Relaxed point defects in Pd6CaAg (P4/mmm)

Each is one defect in a periodic cell, named by the atoms that it adds and removes. Nearby atoms may have rearranged, and its site needn't be the most stable one. Unless it was free, the lattice is the bulk crystal's, which may come from another functional.

One interstitial B atom (Ag4BCa4Pd24), relaxed in r2SCAN with the lattice free:
33
Lattice="-4.0616 -4.0616 0 -4.0616 0 15.9788 0 -0.0001 -31.9576" pbc="T T T"
Pd -6.09 -4.061 -23.969
Pd -4.059 -2.03 -23.969
Pd -4.056 -2.03 -20.168
Pd -2.028 -0.002 -20.168
B -6.09 -2.03 -15.98
Pd -3.996 -2.03 -15.98
Pd -2.028 -0.063 -15.98
Ca -8.121 -4.061 -13.85
Pd -6.09 -2.03 -13.832
Pd -4.056 -2.03 -11.792
Pd -2.028 -0.002 -11.792
Ag -8.121 -4.061 -9.887
Pd -6.09 -2.03 -9.888
Pd -6.09 -4.061 -7.991
Pd -4.059 -2.03 -7.991
Ag -8.121 -4.061 -6.094
Pd -6.09 -2.03 -6.103
Pd -6.09 -4.058 -4.189
Pd -4.062 -2.03 -4.189
Ca -8.121 -4.061 -2.131
Pd -6.09 -2.03 -2.115
Pd -6.09 -3.998 -0.001
Pd -4.123 -2.03 -0.001
Ca -8.121 -4.061 2.129
Pd -6.09 -2.03 2.113
Pd -6.09 -4.058 4.187
Pd -4.062 -2.03 4.187
Ag -8.121 -4.061 6.092
Pd -6.09 -2.03 6.101
Ag -8.121 -4.061 9.884
Pd -6.09 -2.03 9.886
Ca -8.121 -4.061 13.847
Pd -6.09 -2.03 13.829
